Relaxed point defects in Bi24V2O41 (P222)

Each is one defect in a periodic cell, named by the atoms that it adds and removes. Nearby atoms may have rearranged, and its site needn't be the most stable one. Unless it was free, the lattice is the bulk crystal's, which may come from another functional.

One O vacancy (Bi24O40V2, charge +2), loosely relaxed in r2SCAN:
66
Lattice="0 -10.2655 0 -10.2714 0 0 0 0 -10.322" pbc="T T T"
V -0.002 -10.264 -10.319
O -7.653 -6.473 -10.26
O -2.617 -3.789 -10.259
Bi -3.313 -8.437 -10.099
Bi -6.956 -1.828 -10.096
O -9.277 -9.264 -9.319
O -0.999 -0.999 -9.317
O -5.081 -7.749 -8.981
O -5.195 -2.517 -8.976
Bi -0.223 -6.964 -8.477
Bi -6.975 -5.35 -8.494
Bi -3.294 -4.914 -8.494
Bi -10.047 -3.302 -8.478
O -2.067 -8.196 -8.255
O -8.205 -2.068 -8.255
O -1.343 -5.204 -7.783
O -8.925 -5.059 -7.781
O -6.491 -10.199 -7.712
O -3.785 -0.066 -7.707
O -7.2 -7.188 -7.24
O -3.071 -3.076 -7.238
Bi -1.833 -10.017 -6.994
Bi -5.374 -8.444 -7.016
Bi -4.898 -1.825 -7.01
Bi -8.442 -0.251 -6.992
O -10.2 -7.67 -6.519
O -0.068 -2.592 -6.521
O -4.131 -6.129 -6.17
O -6.13 -4.136 -6.163
Bi -8.442 -6.963 -5.407
Bi -1.826 -3.301 -5.406
O -2.546 -8.911 -5.233
V -5.129 -5.133 -5.165
O -7.723 -1.356 -5.235
O -7.729 -8.915 -5.092
O -2.538 -1.347 -5.094
Bi -1.828 -6.959 -4.921
Bi -8.441 -3.306 -4.921
O -6.129 -6.131 -4.163
O -4.126 -4.134 -4.167
O -0.074 -7.672 -3.805
O -10.198 -2.595 -3.808
Bi -8.443 -10.015 -3.329
Bi -4.895 -8.438 -3.319
Bi -5.379 -1.823 -3.317
Bi -1.831 -0.244 -3.331
O -3.073 -7.185 -3.09
O -7.2 -3.079 -3.088
O -3.782 -10.194 -2.615
O -6.491 -0.069 -2.613
O -8.925 -5.205 -2.546
O -1.345 -5.06 -2.547
O -8.207 -8.196 -2.072
O -2.063 -2.067 -2.074
Bi -0.221 -3.301 -1.85
Bi -10.049 -6.959 -1.85
Bi -3.297 -5.347 -1.834
Bi -6.975 -4.916 -1.83
O -5.195 -7.742 -1.353
O -5.076 -2.518 -1.352
O -1.003 -9.265 -0.994
O -9.279 -0.995 -1.005
Bi -6.953 -8.435 -0.23
Bi -3.314 -1.828 -0.233
O -2.618 -6.475 -0.072
O -7.655 -3.789 -0.068

One V vacancy (Bi24O41V, charge -5), loosely relaxed in r2SCAN:
66
Lattice="0 -10.2655 0 -10.2714 0 0 0 0 -10.322" pbc="T T T"
O -7.518 -6.472 -10.258
O -2.745 -3.794 -10.27
Bi -3.44 -8.553 -10.228
Bi -6.83 -1.71 -10.214
O -9.282 -9.275 -9.31
O -0.978 -0.989 -9.307
O -5.05 -7.734 -8.971
O -5.229 -2.538 -8.961
Bi -0.193 -7.007 -8.501
Bi -6.903 -5.15 -8.467
Bi -3.364 -5.129 -8.467
Bi -10.068 -3.259 -8.496
O -1.922 -8.364 -8.419
O -8.329 -1.914 -8.389
O -1.348 -5.251 -7.889
O -8.913 -5.008 -7.873
O -6.528 -10.19 -7.643
O -3.75 -0.059 -7.637
Bi -1.801 -10.057 -7.01
O -6.993 -7.001 -7.045
O -3.278 -3.272 -7.038
Bi -8.473 -0.201 -7.01
Bi -5.172 -8.32 -6.942
Bi -5.096 -1.974 -6.927
O -3.659 -6.64 -6.622
O -6.574 -3.651 -6.574
O -10.207 -7.635 -6.545
O -0.075 -2.624 -6.544
O -2.46 -8.92 -5.257
O -7.811 -1.339 -5.262
Bi -8.28 -6.888 -5.221
Bi -1.979 -3.37 -5.213
O -7.819 -8.926 -5.065
Bi -1.988 -6.885 -5.107
Bi -8.272 -3.376 -5.103
O -2.462 -1.336 -5.068
O -0.075 -7.627 -3.781
O -10.213 -2.629 -3.781
O -6.612 -6.634 -3.714
O -3.669 -3.623 -3.711
Bi -5.098 -8.304 -3.395
Bi -5.172 -1.959 -3.379
Bi -8.473 -10.059 -3.311
O -3.284 -6.992 -3.291
O -6.993 -3.262 -3.279
Bi -1.8 -0.194 -3.318
O -3.747 -10.177 -2.693
O -6.525 -0.06 -2.681
O -1.363 -5.016 -2.453
O -8.922 -5.239 -2.439
O -8.352 -8.36 -1.915
Bi -3.375 -5.145 -1.856
O -1.938 -1.891 -1.915
Bi -10.081 -6.996 -1.827
Bi -6.909 -5.117 -1.849
Bi -0.211 -3.26 -1.827
O -5.221 -7.73 -1.362
O -5.048 -2.531 -1.347
O -0.98 -9.269 -1.017
O -9.292 -0.994 -1.018
Bi -6.829 -8.552 -0.108
O -2.748 -6.478 -0.067
O -7.525 -3.788 -0.059
Bi -3.435 -1.717 -0.093
V -10.27 -10.263 -0.003
O -5.134 -0.006 -0.004

One Bi vacancy (Bi23O41V2, charge -3), loosely relaxed in r2SCAN:
66
Lattice="0 -10.2655 0 -10.2714 0 0 0 0 -10.322" pbc="T T T"
Bi -6.77 -1.762 -10.264
V -0.065 -0.053 -10.271
O -7.645 -6.506 -10.171
Bi -3.478 -8.56 -10.072
O -9.467 -9.146 -9.342
O -0.871 -1.117 -9.165
O -5.14 -2.546 -9.001
O -5.123 -7.707 -8.876
Bi -0.233 -6.956 -8.636
Bi -3.272 -4.916 -8.592
Bi -6.941 -5.306 -8.531
Bi -9.952 -3.259 -8.527
O -2.036 -8.156 -8.253
O -8.122 -2.035 -8.265
O -1.317 -5.15 -7.88
O -8.878 -5.034 -7.779
O -3.698 0 -7.653
O -6.477 -10.171 -7.532
O -3.046 -3.047 -7.275
O -7.179 -7.133 -7.17
Bi -4.835 -1.765 -7.06
Bi -1.758 -9.859 -6.913
Bi -5.411 -8.358 -6.885
Bi -8.437 -0.353 -6.91
O -10.141 -7.659 -6.684
O -0.041 -2.581 -6.564
O -4.189 -6.086 -6.274
O -6.141 -4.062 -6.165
Bi -1.81 -3.291 -5.462
Bi -8.565 -6.976 -5.383
O -2.567 -8.819 -5.214
V -5.132 -5.102 -5.223
O -7.776 -1.393 -5.158
O -7.674 -8.881 -5.098
O -2.505 -1.339 -5.121
Bi -8.455 -3.382 -4.739
Bi -1.671 -6.991 -4.564
O -4.09 -4.106 -4.272
O -6.099 -6.118 -4.215
O -10.178 -8.005 -3.952
O -10.251 -2.572 -3.776
Bi -5.342 -1.865 -3.382
Bi -8.492 -9.726 -3.252
Bi -1.834 -0.242 -3.286
Bi -5.14 -8.485 -3.158
O -7.067 -3.155 -3.084
O -3.109 -7.268 -2.972
O -3.822 -10.214 -2.684
O -1.592 -4.984 -2.706
O -9.062 -4.919 -2.743
O -6.494 -0.178 -2.727
O -7.539 -8.096 -2.256
O -2.146 -2.068 -2.155
Bi -0.354 -3.478 -1.879
Bi -3.422 -5.411 -1.763
Bi -7.223 -5.156 -1.811
O -5.032 -2.554 -1.392
O -5.121 -7.68 -1.189
O -1.273 -9.614 -0.949
O -9.24 -0.923 -0.94
Bi -3.385 -1.698 -0.264
Bi -6.866 -8.545 -0.123
O -7.56 -3.867 -0.067
O -2.702 -6.461 -0.021
O -2.684 -3.785 -0.027
O -5.178 -0.007 0.001

One interstitial O atom (Bi24O42V2, charge -2), loosely relaxed in r2SCAN:
68
Lattice="0 -10.2655 0 -10.2714 0 0 0 0 -10.322" pbc="T T T"
O -5.232 -10.223 -10.271
V -0.042 -0.01 -10.317
Bi -3.458 -8.597 -10.085
O -7.652 -3.761 -10.099
Bi -6.797 -1.632 -10.112
O -7.576 -6.433 -10.002
O -0.723 -5.052 -9.539
O -1.108 -0.987 -9.387
O -9.351 -9.361 -9.228
O -5.1 -2.502 -9.02
O -5.05 -7.676 -8.88
Bi -2.742 -5.033 -8.79
Bi -9.677 -3.225 -8.565
O -1.949 -8.118 -8.356
Bi -6.779 -5.331 -8.308
Bi -0.005 -6.798 -8.243
O -7.922 -1.947 -8.053
O -3.62 -10.258 -7.793
O -8.74 -4.952 -7.593
O -2.824 -3.055 -7.49
O -6.302 -10.167 -7.275
Bi -1.633 -9.896 -7.142
Bi -4.611 -1.786 -7.077
O -7.115 -7.177 -7.01
O -1.289 -5.542 -7.011
Bi -5.179 -8.329 -6.875
Bi -8.297 -0.256 -6.773
O -10.207 -2.617 -6.515
O -4.356 -6.065 -6.263
O -10.122 -7.834 -6.241
O -6.28 -4.063 -5.994
Bi -1.754 -3.39 -5.603
O -2.522 -8.876 -5.422
O -2.547 -1.38 -5.332
Bi -8.426 -7.007 -5.18
V -5.205 -5.093 -5.13
O -7.81 -1.418 -5.001
Bi -1.757 -6.957 -4.923
O -7.698 -8.909 -4.77
Bi -8.599 -3.371 -4.8
O -4.1 -4.114 -4.251
O -6.111 -6.104 -4.038
O -0.086 -2.691 -3.747
O -0.104 -7.659 -3.609
Bi -1.994 -0.32 -3.536
Bi -5.683 -1.824 -3.355
Bi -5.119 -8.426 -3.28
O -3.281 -7.26 -3.201
Bi -8.683 -9.962 -3.072
O -3.958 -10.241 -2.879
O -7.376 -3.144 -2.943
O -1.532 -5.168 -2.579
O -6.715 -0.143 -2.48
O -2.295 -2.061 -2.28
O -9.102 -5.217 -2.245
Bi -3.553 -5.427 -1.943
O -8.351 -8.216 -1.824
Bi -0.608 -3.385 -1.76
Bi 0 -6.978 -1.608
Bi -7.157 -4.918 -1.528
O -5.26 -2.525 -1.385
O -5.325 -7.706 -1.305
O -0.957 -9.282 -1.082
O -9.294 -1.015 -0.972
O -2.835 -6.588 -0.303
O -2.837 -3.786 -0.307
Bi -3.526 -1.731 -0.312
Bi -6.901 -8.51 -0.026

One interstitial V atom (Bi24O41V3, charge +5), loosely relaxed in r2SCAN:
68
Lattice="0 -10.2655 0 -10.2714 0 0 0 0 -10.322" pbc="T T T"
O -2.626 -3.746 -10.285
Bi -6.707 -1.692 -10.14
V -9.9 -10.083 -10.022
O -8.029 -6.785 -9.798
O -5.25 -7.813 -9.229
O -0.347 -1.08 -9.077
O -8.886 -9.084 -8.963
Bi -1.013 -6.937 -9.033
O -5.177 -2.646 -8.844
Bi -3.458 -4.689 -8.518
Bi -6.901 -4.521 -8.426
Bi -10.068 -3.36 -8.435
O -2.452 -8.186 -8.153
V -8.519 -7.143 -8.144
O -7.99 -2.633 -8.019
O -1.515 -5.215 -7.87
O -8.851 -5.321 -7.822
O -3.735 -0.151 -7.732
O -6.405 -0.107 -7.581
Bi -5.142 -8.557 -7.259
O -7.144 -7.326 -7.171
O -2.995 -3.015 -7.211
O -9.889 -7.572 -7.082
Bi -1.817 -9.982 -6.989
Bi -4.854 -1.803 -6.89
Bi -8.354 -0.443 -6.864
O -0.018 -2.744 -6.444
O -4.246 -6.218 -6.098
O -6.158 -4.109 -6.147
O -2.617 -8.894 -5.276
Bi -1.803 -3.287 -5.347
O -7.966 -9.171 -5.22
Bi -2.051 -6.865 -5.092
V -5.221 -5.173 -5.136
O -7.664 -1.497 -5.073
O -2.466 -1.284 -5.141
Bi -8.456 -7.15 -4.92
Bi -8.473 -3.433 -4.845
O -6.271 -6.144 -4.149
O -4.21 -4.214 -4.123
O -0.24 -7.56 -4.015
O -10.205 -2.594 -3.775
Bi -4.901 -8.431 -3.511
Bi -1.851 -0.198 -3.396
Bi -8.478 -10.205 -3.331
Bi -5.392 -1.834 -3.301
O -3.134 -7.09 -3.237
O -7.165 -3.141 -3.012
O -3.778 -10.109 -2.675
O -8.244 -7.997 -2.717
O -6.49 -0.038 -2.696
O -8.979 -5.155 -2.558
O -1.375 -5.038 -2.514
O -2.114 -2.016 -2.134
Bi -10.09 -6.949 -2.014
Bi -3.361 -5.323 -1.839
Bi -6.996 -4.928 -1.825
Bi -0.308 -3.304 -1.828
O -5.136 -7.691 -1.529
O -5.088 -2.53 -1.286
O -8.867 -0.469 -0.906
O -0.816 -9.104 -0.431
Bi -6.794 -8.635 -0.431
Bi -3.317 -1.749 -0.277
O -5.285 -10.24 -0.063
Bi -3.591 -8.632 -0.079
O -2.739 -6.52 -0.08
O -7.628 -3.831 -0.096

One interstitial V atom (Bi24O41V3, charge +4, atomic moments summing to 0.9 μB), loosely relaxed in r2SCAN:
68
Lattice="0 -10.2655 0 -10.2714 0 0 0 0 -10.322" pbc="T T T"
O -2.645 -3.744 -10.276
V -9.92 -10.156 -10.051
Bi -6.726 -1.762 -10.075
O -8.112 -6.795 -10.035
O -5.28 -7.826 -9.236
O -8.764 -9.22 -9.053
Bi -1.02 -6.93 -9.063
O -0.406 -1.053 -9.041
O -5.12 -2.62 -8.829
Bi -3.453 -4.675 -8.5
V -8.548 -7.296 -8.425
Bi -10.03 -3.46 -8.401
Bi -6.895 -4.609 -8.308
O -2.434 -8.148 -8.142
O -7.944 -2.629 -8.003
O -1.489 -5.209 -7.879
O -8.848 -5.309 -7.826
O -3.713 -0.139 -7.742
O -6.403 -0.126 -7.565
O -7.133 -7.249 -7.264
Bi -5.265 -8.501 -7.247
O -2.972 -3.017 -7.181
O -9.858 -7.684 -7.11
Bi -1.811 -9.937 -6.993
Bi -4.813 -1.768 -6.871
Bi -8.354 -0.498 -6.867
O -10.251 -2.804 -6.417
O -6.15 -4.077 -6.102
O -4.227 -6.183 -6.04
Bi -8.561 -7.103 -5.373
O -7.948 -9.113 -5.255
O -2.625 -8.865 -5.261
Bi -1.781 -3.271 -5.308
Bi -2.043 -6.85 -5.07
V -5.203 -5.132 -5.079
O -2.436 -1.268 -5.123
O -7.654 -1.491 -5.05
Bi -8.456 -3.43 -4.763
O -0.165 -7.559 -4.079
O -6.253 -6.088 -4.109
O -4.198 -4.154 -4.072
O -10.2 -2.559 -3.743
Bi -4.889 -8.374 -3.541
Bi -8.523 -10.115 -3.359
Bi -1.863 -0.174 -3.371
Bi -5.415 -1.808 -3.251
O -3.128 -7.062 -3.221
O -7.159 -3.14 -2.95
O -3.808 -10.079 -2.713
O -6.545 -0.012 -2.656
O -8.229 -8.095 -2.468
O -8.982 -5.124 -2.514
O -1.41 -4.946 -2.543
Bi -10.033 -6.964 -2.06
O -2.125 -1.961 -2.1
Bi -3.353 -5.26 -1.81
Bi -7 -4.968 -1.787
Bi -0.331 -3.247 -1.788
O -5.159 -7.708 -1.537
O -5.079 -2.548 -1.259
O -9.028 -0.656 -0.981
Bi -6.829 -8.755 -0.559
O -0.794 -9.08 -0.393
Bi -3.359 -1.709 -0.204
Bi -3.635 -8.623 -0.055
O -2.739 -6.491 -0.052
O -5.208 -0.045 -0.093
O -7.552 -3.861 -0.027

One interstitial Bi atom (Bi25O41V2, charge +5), loosely relaxed in r2SCAN:
68
Lattice="0 -10.2655 0 -10.2714 0 0 0 0 -10.322" pbc="T T T"
O -7.816 -6.482 -10.275
V -0.184 -0.078 -10.305
O -4.185 -0.113 -10.224
O -2.568 -3.777 -10.139
Bi -7.001 -1.819 -10.065
O -1.372 -1.027 -9.387
O -9.555 -9.425 -9.191
O -5.128 -7.695 -9.148
O -5.213 -2.706 -9.05
Bi -0.24 -6.934 -8.556
Bi -7.043 -5.342 -8.565
O -2.116 -8.251 -8.488
Bi -3.315 -5.07 -8.476
Bi -10.035 -3.344 -8.408
O -8.161 -2.131 -8.179
O -6.476 -10.237 -7.782
O -1.374 -5.27 -7.714
O -8.971 -5.104 -7.747
O -7.306 -7.237 -7.361
Bi -1.579 -9.982 -7.35
O -3.62 -0.325 -7.31
Bi -5.485 -8.376 -7.219
O -3.195 -3.235 -7.146
Bi -5.091 -2.15 -7.062
Bi -8.376 -0.285 -6.935
O 0 -7.729 -6.606
O -0.09 -2.612 -6.452
O -6.151 -4.191 -6.245
O -4.165 -6.184 -6.127
O -2.408 -8.906 -5.46
Bi -8.545 -6.985 -5.506
Bi -1.873 -3.357 -5.382
V -5.142 -5.125 -5.184
O -7.672 -1.385 -5.167
Bi -4.012 -10.243 -5.128
O -7.692 -8.888 -5.12
Bi -1.851 -6.914 -4.947
O -2.444 -1.375 -4.853
Bi -8.553 -3.28 -4.83
O -4.163 -4.052 -4.262
O -6.141 -6.066 -4.1
O -0.117 -7.661 -3.854
O -10.244 -2.515 -3.688
Bi -8.376 -9.975 -3.362
Bi -5.15 -8.045 -3.309
O -3.231 -6.995 -3.176
Bi -5.535 -1.91 -3.182
O -3.555 -9.896 -2.965
O -7.316 -3.052 -2.952
Bi -1.53 -0.273 -3.04
O -1.378 -4.976 -2.652
O -6.461 -0.029 -2.552
O -8.979 -5.155 -2.546
O -8.19 -8.126 -2.143
Bi -10.056 -6.939 -1.897
Bi -3.303 -5.194 -1.859
Bi -0.186 -3.37 -1.771
O -2.082 -1.965 -1.823
Bi -7.038 -4.941 -1.736
O -5.364 -7.458 -1.352
O -5.085 -2.622 -1.269
O -1.066 -9.273 -1.041
O -9.415 -1.068 -0.909
Bi -6.983 -8.411 -0.256
Bi -3.333 -8.32 -0.058
O -2.506 -6.244 -0.111
Bi -3.394 -1.922 -0.095
O -7.77 -3.78 -0.019

One interstitial Bi atom (Bi25O41V2, charge +3), loosely relaxed in r2SCAN:
68
Lattice="0 -10.2655 0 -10.2714 0 0 0 0 -10.322" pbc="T T T"
Bi -3.499 -8.344 -10.303
O -7.574 -6.522 -10.279
O -2.641 -3.702 -10.245
Bi -7.282 -8.483 -9.394
O -1.227 -0.996 -9.401
O -9.653 -9.244 -9.214
O -5.19 -2.429 -9.084
O -5.059 -7.61 -8.934
Bi -0.33 -6.936 -8.638
Bi -6.977 -5.176 -8.627
Bi -3.286 -4.895 -8.53
Bi -10.039 -3.289 -8.474
O -8.168 -2.08 -8.32
O -2.116 -8.118 -8.243
O -1.346 -5.174 -7.761
O -8.909 -5.026 -7.849
O -3.779 -0.005 -7.698
O -6.46 -10.124 -7.59
O -7.071 -7.274 -7.349
O -3.066 -3.024 -7.269
Bi -1.76 -9.956 -7.134
Bi -4.918 -1.79 -7.093
Bi -5.106 -8.431 -6.995
Bi -8.404 -0.46 -6.868
O -10.039 -7.676 -6.682
O -0.042 -2.556 -6.511
O -6.089 -4.223 -6.323
O -3.931 -6.089 -6.051
Bi -1.872 -3.22 -5.459
Bi -8.255 -7.126 -5.445
O -2.36 -8.705 -5.346
O -7.633 -1.632 -5.262
Bi -1.358 -6.818 -5.248
V -5.067 -5.066 -5.232
O -2.53 -1.253 -5.158
O -7.683 -9.101 -4.949
Bi -8.49 -3.542 -4.88
O -4.162 -3.935 -4.274
O -5.968 -6.153 -4.228
O -10.098 -7.692 -3.983
Bi -4.109 -7.928 -3.844
O -9.996 -2.519 -3.697
Bi -5.472 -1.997 -3.487
Bi -8.864 0.001 -3.404
O -7.019 -3.443 -3.286
Bi -1.927 -0.241 -3.328
O -2.38 -6.955 -3.203
O -3.905 -9.951 -2.877
O -8.655 -5.497 -2.726
O -7.036 -0.707 -2.569
O -1.072 -4.973 -2.398
Bi -6.308 -8.936 -2.197
O -2.08 -2.059 -2.105
Bi -10.041 -6.946 -1.994
O -8.445 -8.662 -1.888
Bi -3.1 -5.271 -1.784
Bi -6.814 -5.113 -1.817
O -4.574 -7.295 -1.695
Bi -0.182 -3.137 -1.726
O -5.111 -2.513 -1.45
O -1.233 -9.284 -1.063
O -9.485 -0.938 -1.053
O -5.792 -9.639 -0.327
O -7.63 -3.853 -0.198
Bi -3.42 -1.758 -0.235
V -0.229 -10.228 -0.041
O -2.517 -6.382 0
Bi -6.944 -1.81 -0.005

O in place of one V atom (Bi24O42V, charge +1, atomic moments summing to 1.8 μB), loosely relaxed in r2SCAN:
67
Lattice="0 -10.2655 0 -10.2714 0 0 0 0 -10.322" pbc="T T T"
O -2.62 -6.588 -10.293
O -2.681 -3.872 -10.185
Bi -6.88 -1.772 -10.145
Bi -3.378 -8.555 -10.029
O -8.386 -8.863 -9.172
O -5.123 -7.802 -8.956
O -5.348 -2.52 -8.858
O -1.473 -1.397 -8.942
Bi -10.261 -3.063 -8.592
Bi -0.258 -6.867 -8.455
Bi -7.055 -5.174 -8.472
Bi -3.421 -4.985 -8.445
O -8.404 -1.828 -8.401
O -2.01 -8.351 -8.277
O -9.019 -5.069 -7.808
O -1.472 -5.237 -7.719
O -3.828 -0.091 -7.659
O -6.434 -10.203 -7.495
Bi -8.501 -10.191 -7.297
O -7.064 -6.993 -7.182
O -3.259 -3.199 -7.171
Bi -1.805 -10.237 -7.141
Bi -5.38 -8.396 -6.903
Bi -5.003 -1.781 -6.91
O -10.165 -7.595 -6.514
O -0.215 -2.621 -6.547
O -4.12 -6.121 -6.145
O -6.161 -4.116 -6.142
Bi -1.926 -3.476 -5.459
Bi -8.407 -6.767 -5.446
O -8.036 -1.158 -5.351
O -7.654 -8.713 -5.196
V -5.163 -5.143 -5.16
O -2.471 -9.042 -5.123
Bi -8.565 -3.147 -5.065
O -2.664 -1.539 -5.072
Bi -1.743 -7.116 -4.834
O -6.183 -6.147 -4.201
O -4.182 -4.198 -4.101
O -0.051 -2.678 -3.853
O -10.173 -7.702 -3.762
Bi -8.395 -9.934 -3.575
Bi -1.806 -0.403 -3.449
Bi -4.817 -8.532 -3.278
Bi -5.315 -1.88 -3.275
O -7.292 -2.975 -3.195
O -6.401 -0.024 -3.024
O -2.92 -7.312 -2.936
O -8.87 -5.228 -2.562
O -3.719 -0.016 -2.611
O -1.278 -5.156 -2.412
O -8.018 -8.235 -1.97
O -2.024 -2.126 -1.956
Bi -6.912 -4.756 -1.893
Bi -0.184 -3.369 -1.872
Bi -9.864 -6.991 -1.798
Bi -3.247 -5.482 -1.734
O -5.122 -7.729 -1.308
O -5.287 -2.565 -1.282
O -0.549 -9.526 -1.246
O -9.268 -0.927 -1.181
O -10.081 -0.079 -0.461
O -5.847 -10.129 -0.178
O -7.771 -3.718 -0.163
Bi -6.877 -8.313 -0.142
Bi -3.163 -1.83 -0.078
O -7.488 -6.317 -0.002

O in place of one V atom (Bi24O42V, charge +3), loosely relaxed in r2SCAN:
67
Lattice="0 -10.2655 0 -10.2714 0 0 0 0 -10.322" pbc="T T T"
O -2.725 -6.506 -10.277
O -7.623 -6.429 -10.251
Bi -7.029 -1.829 -10.301
Bi -3.483 -8.468 -9.934
O -0.98 -0.692 -9.456
O -5.303 -2.434 -9.091
O -8.531 -8.952 -9.033
O -5.28 -7.766 -8.896
Bi -9.999 -3.259 -8.594
Bi -6.924 -5.302 -8.469
Bi -3.303 -4.837 -8.518
O -8.197 -1.873 -8.48
Bi -0.236 -6.908 -8.394
O -2.093 -8.123 -8.177
O -1.306 -5.067 -7.863
O -8.897 -4.932 -7.841
O -3.79 -10.208 -7.687
O -6.406 -10.166 -7.42
O -3.042 -2.937 -7.387
O -7.199 -7.037 -7.102
Bi -4.971 -1.701 -7.116
Bi -8.446 -0.084 -7.088
Bi -1.855 -9.935 -6.932
Bi -5.438 -8.327 -6.823
O -0.054 -2.516 -6.654
O -10.249 -7.57 -6.421
O -4.123 -6.078 -6.196
O -6.135 -4.098 -6.155
Bi -1.807 -3.297 -5.593
Bi -8.453 -6.946 -5.262
O -7.785 -1.362 -5.274
V -5.14 -5.132 -5.172
O -7.77 -8.899 -5.089
O -2.49 -8.925 -5.137
Bi -8.45 -3.315 -5.074
O -2.501 -1.341 -5.147
Bi -1.794 -6.968 -4.708
O -6.14 -6.174 -4.203
O -4.127 -4.182 -4.143
O -10.238 -2.695 -3.899
O -0.032 -7.736 -3.667
Bi -5.382 -1.955 -3.492
Bi -1.829 -0.335 -3.362
Bi -8.411 -10.184 -3.263
O -7.161 -3.231 -3.257
Bi -4.934 -8.566 -3.195
O -6.371 -0.103 -2.959
O -3.006 -7.327 -2.903
O -3.757 -0.044 -2.593
O -8.874 -5.323 -2.509
O -1.273 -5.2 -2.416
O -2.075 -2.147 -2.115
O -8.153 -8.384 -1.873
Bi -6.899 -4.96 -1.88
Bi -0.198 -3.351 -1.921
Bi -3.268 -5.427 -1.766
Bi -9.95 -7.003 -1.726
O -5.259 -2.512 -1.422
O -8.522 -1.297 -1.316
O -5.275 -7.828 -1.22
O -0.959 -9.545 -0.858
Bi -3.478 -1.802 -0.37
O -7.616 -3.835 -0.104
Bi -7.018 -8.435 -0.028
O -2.727 -3.762 -0.007
O -6.017 -0.004 -0.021
O -0.236 -0.002 -0.002

O in place of one V atom (Bi24O42V, charge -1, atomic moments summing to 1.7 μB), loosely relaxed in r2SCAN:
67
Lattice="0 -10.2655 0 -10.2714 0 0 0 0 -10.322" pbc="T T T"
O -7.529 -6.394 -10.263
O -2.729 -3.867 -10.261
Bi -3.459 -8.573 -10.162
Bi -6.836 -1.691 -10.17
O -8.728 -8.788 -8.968
O -1.515 -1.477 -8.958
O -4.965 -7.699 -8.894
O -5.322 -2.545 -8.9
Bi -10.166 -3.165 -8.555
Bi -0.116 -7.07 -8.537
Bi -6.973 -5.184 -8.514
Bi -3.313 -5.074 -8.523
O -1.873 -8.431 -8.365
O -8.403 -1.832 -8.354
O -1.386 -5.246 -7.766
O -8.904 -5.03 -7.77
O -6.467 -10.149 -7.608
O -3.807 -0.11 -7.643
Bi -8.526 -10.221 -7.238
O -7 -7.021 -7.164
O -3.275 -3.241 -7.181
Bi -1.75 -0.039 -7.246
Bi -5.296 -8.431 -6.938
Bi -4.977 -1.82 -6.947
O -10.088 -7.611 -6.522
O -0.189 -2.653 -6.529
O -4.108 -6.135 -6.109
O -6.171 -4.122 -6.1
Bi -8.347 -6.768 -5.471
Bi -1.93 -3.5 -5.49
O -2.438 -9.047 -5.216
O -7.868 -1.214 -5.224
O -7.613 -8.708 -5.102
V -5.141 -5.133 -5.141
O -2.678 -1.564 -5.115
Bi -1.747 -7.112 -4.96
Bi -8.537 -3.157 -4.973
O -6.129 -6.129 -4.139
O -4.157 -4.145 -4.129
O -10.229 -7.654 -3.803
O -0.057 -2.629 -3.816
Bi -8.443 -9.889 -3.507
Bi -1.843 -0.385 -3.521
Bi -4.862 -8.453 -3.271
Bi -5.419 -1.823 -3.274
O -2.957 -7.263 -3.077
O -7.324 -3.005 -3.085
O -3.763 -10.254 -2.73
O -6.513 -0.017 -2.743
O -8.923 -5.193 -2.488
O -1.35 -5.089 -2.487
O -8.156 -8.188 -1.994
O -2.104 -2.085 -1.999
Bi -9.975 -6.961 -1.832
Bi -3.315 -5.47 -1.782
Bi -6.964 -4.8 -1.777
Bi -0.293 -3.321 -1.844
O -0.734 -9.431 -1.272
O -5.038 -7.657 -1.325
O -5.238 -2.589 -1.322
O -9.487 -0.863 -1.192
O -10.27 0 -0.48
Bi -6.984 -8.444 -0.085
O -2.606 -6.547 -0.053
O -7.683 -3.728 -0.051
Bi -3.271 -1.821 -0.093
O -5.199 -10.212 -0.016

O in place of one V atom (Bi24O42V, charge -3), loosely relaxed in r2SCAN:
67
Lattice="0 -10.2655 0 -10.2714 0 0 0 0 -10.322" pbc="T T T"
Bi -3.385 -1.749 -10.255
O -5.068 -0.014 -10.31
O -2.587 -6.51 -10.198
O -2.648 -3.806 -10.246
Bi -6.762 -1.664 -9.976
O -9.174 -9.305 -9.329
O -0.854 -1.034 -9.295
O -5.086 -7.746 -9.113
O -5.193 -2.618 -8.804
Bi -0.47 -7.108 -8.712
Bi -7.003 -5.281 -8.585
O -2.075 -8.575 -8.452
Bi -3.411 -5.158 -8.417
Bi -10.14 -3.388 -8.325
O -8.257 -2.24 -8.159
O -9 -5.209 -7.932
O -1.411 -5.368 -7.78
O -6.512 -0.168 -7.718
O -3.74 -0.281 -7.528
O -7.148 -7.202 -7.351
Bi -5.271 -8.349 -7.096
Bi -8.452 -0.385 -7.003
Bi -1.775 -10.118 -6.947
O -3.237 -3.324 -6.915
Bi -4.961 -1.934 -6.815
O -0.114 -7.832 -6.73
O -3.73 -6.743 -6.728
O -0.125 -2.758 -6.36
O -6.558 -4.062 -6.189
Bi -8.574 -6.944 -5.665
O -5.848 -5.135 -5.465
O -7.784 -8.867 -5.213
O -2.515 -8.949 -5.245
Bi -2.003 -6.9 -5.22
O -7.805 -1.388 -5.187
Bi -2.012 -3.415 -5.061
O -2.508 -1.374 -4.935
Bi -8.474 -3.36 -4.72
O -6.74 -5.712 -4.451
O -0.076 -7.523 -3.94
O -10.263 -2.487 -3.594
O -3.712 -3.655 -3.505
Bi -8.356 -9.935 -3.405
Bi -4.835 -8.4 -3.445
O -3.15 -6.983 -3.291
Bi -1.691 -0.194 -3.291
Bi -5.161 -1.935 -3.209
O -7.09 -3.005 -3.019
O -6.404 -10.158 -2.734
O -3.658 -10.008 -2.683
O -8.905 -5.062 -2.498
O -1.325 -4.929 -2.407
O -8.171 -8.082 -2.204
Bi -10.017 -6.882 -1.991
Bi -3.324 -5.149 -1.802
Bi -6.923 -4.903 -1.797
O -1.984 -1.774 -1.81
Bi -0.28 -3.158 -1.624
O -5.176 -7.655 -1.495
O -5.044 -2.52 -1.183
O -0.889 -9.213 -0.994
O -9.214 -0.95 -1.05
Bi -6.809 -8.517 -0.322
O -7.51 -3.767 -0.062
V -10.196 -10.261 -0.004
Bi -3.429 -8.569 -0.009
O -7.527 -6.45 -0.035
